Relaxed structures from a DFT study of Hf(HI)(NH)I3 adsorbed on Hf/N-terminated HfN(100)

They can include metastable forms and reference structures, such as a clean host or a free molecule. Learned potentials proposed many of the starting structures, and made any amorphous part.

A slab (H2Hf41I4N41), relaxed in rev-vdW-DF2 with the first 40 atoms held:
88
Lattice="10.1277 0 0 0 10.1277 0 0 0 25" pbc="T T F"
N 0.01 0 6
Hf 5.074 0 6
N 3.048 1.013 6
Hf 8.112 1.013 6
Hf 1.023 2.026 6
N 6.087 2.026 6
Hf 4.061 3.038 6
N 9.125 3.038 6
N 2.035 4.051 6
Hf 7.099 4.051 6
Hf 0.01 5.064 6
N 5.074 5.064 6
Hf 3.048 6.077 6
N 8.112 6.077 6
N 1.023 7.089 6
Hf 6.087 7.089 6
N 4.061 8.102 6
Hf 9.125 8.102 6
Hf 2.035 9.115 6
N 7.099 9.115 6
Hf 0.01 0 8.265
N 5.074 0 8.265
Hf 3.048 1.013 8.265
N 8.112 1.013 8.265
N 1.023 2.026 8.265
Hf 6.087 2.026 8.265
N 4.061 3.038 8.265
Hf 9.125 3.038 8.265
Hf 2.035 4.051 8.265
N 7.099 4.051 8.265
N 0.01 5.064 8.265
Hf 5.074 5.064 8.265
N 3.048 6.077 8.265
Hf 8.112 6.077 8.265
Hf 1.023 7.089 8.265
N 6.087 7.089 8.265
Hf 4.061 8.102 8.265
N 9.125 8.102 8.265
N 2.035 9.115 8.265
Hf 7.099 9.115 8.265
Hf 5.06 0.014 10.513
Hf 8.146 1.03 10.517
Hf 4.029 3.03 10.52
Hf 7.118 4.036 10.517
Hf 0.014 5.024 10.516
Hf 3.041 6.066 10.509
Hf 6.087 7.088 10.515
Hf 9.134 8.112 10.508
Hf 2.026 9.151 10.518
N 0.012 0.004 10.568
N 3.043 1.019 10.576
N 6.087 2.026 10.571
N 9.12 3.038 10.57
N 2.031 4.05 10.569
N 5.074 5.056 10.564
N 8.12 6.073 10.564
N 1.024 7.087 10.572
N 4.054 8.105 10.565
N 7.1 9.125 10.565
Hf 1.015 2.03 10.697
Hf 6.074 2.021 12.709
Hf 5.082 5.073 12.702
Hf 8.102 6.088 12.697
Hf 1.026 7.089 12.704
Hf 4.069 8.102 12.704
Hf 7.095 9.107 12.699
Hf 3.09 0.994 12.842
N 8.085 0.998 12.769
N 4.084 3.049 12.792
Hf 2.072 4.097 12.82
N 7.077 4.06 12.821
N 0.002 5.092 12.767
N 3.065 6.117 12.763
N 9.11 8.063 12.764
N 2.049 9.093 12.79
N 5.111 10.115 12.774
Hf 10.124 10.069 12.82
N 6.086 7.09 12.851
N 1.006 2.031 12.965
Hf 9.08 3.058 12.954
Hf 0.905 2.089 15.148
N 9.259 2.974 15.051
I 2.291 4.608 15.741
I 9.871 9.614 15.743
I 3.558 0.776 15.774
H 8.592 3.289 15.759
I 0.631 2.498 18.309
H 10.013 1.136 18.84

A slab (H2Hf41I4N41), relaxed in rev-vdW-DF2 with the first 40 atoms held:
88
Lattice="10.1277 0 0 0 10.1277 0 0 0 25" pbc="T T F"
N 0.01 0 6
Hf 5.074 0 6
N 3.048 1.013 6
Hf 8.112 1.013 6
Hf 1.023 2.026 6
N 6.087 2.026 6
Hf 4.061 3.038 6
N 9.125 3.038 6
N 2.035 4.051 6
Hf 7.099 4.051 6
Hf 0.01 5.064 6
N 5.074 5.064 6
Hf 3.048 6.077 6
N 8.112 6.077 6
N 1.023 7.089 6
Hf 6.087 7.089 6
N 4.061 8.102 6
Hf 9.125 8.102 6
Hf 2.035 9.115 6
N 7.099 9.115 6
Hf 0.01 0 8.265
N 5.074 0 8.265
Hf 3.048 1.013 8.265
N 8.112 1.013 8.265
N 1.023 2.026 8.265
Hf 6.087 2.026 8.265
N 4.061 3.038 8.265
Hf 9.125 3.038 8.265
Hf 2.035 4.051 8.265
N 7.099 4.051 8.265
N 0.01 5.064 8.265
Hf 5.074 5.064 8.265
N 3.048 6.077 8.265
Hf 8.112 6.077 8.265
Hf 1.023 7.089 8.265
N 6.087 7.089 8.265
Hf 4.061 8.102 8.265
N 9.125 8.102 8.265
N 2.035 9.115 8.265
Hf 7.099 9.115 8.265
Hf 8.097 1.031 10.533
Hf 1.002 2.029 10.513
Hf 4.071 3.009 10.524
Hf 7.116 4.028 10.524
Hf 10.123 5.038 10.513
Hf 3.057 6.084 10.512
Hf 6.079 7.113 10.526
Hf 9.111 8.115 10.518
Hf 2.064 9.127 10.52
N 0.01 0 10.582
N 3.043 1.014 10.58
N 6.086 2.024 10.582
N 9.122 3.034 10.556
N 2.042 4.048 10.572
N 5.079 5.058 10.58
N 8.106 6.077 10.574
N 1.02 7.091 10.572
N 4.064 8.103 10.568
N 7.102 9.123 10.58
Hf 5.081 10.125 10.572
Hf 0.01 -0.001 12.731
N 1.004 2.032 12.739
Hf 2.032 4.044 12.713
Hf 5.069 5.064 12.721
Hf 8.116 6.085 12.717
Hf 1.034 7.089 12.706
Hf 3.034 1.01 12.82
N 8.123 1.023 12.796
Hf 6.082 2.038 12.837
N 4.047 3.048 12.788
N 7.11 4.075 12.782
N 0.019 5.077 12.795
N 3.035 6.047 12.77
N 6.096 7.071 12.795
Hf 4.056 8.084 12.815
N 9.15 8.094 12.785
N 2.022 9.105 12.783
Hf 7.11 9.107 12.827
Hf 9.138 3.049 12.935
N 5.071 10.127 12.92
H 9.364 3.121 14.81
I 2.385 1.181 15.724
I 3.766 7.513 15.734
I 6.155 2.567 15.765
I 7.584 8.883 15.76
Hf 4.984 10.114 16.27
N 4.969 10.104 18.068
H 4.963 10.109 19.086
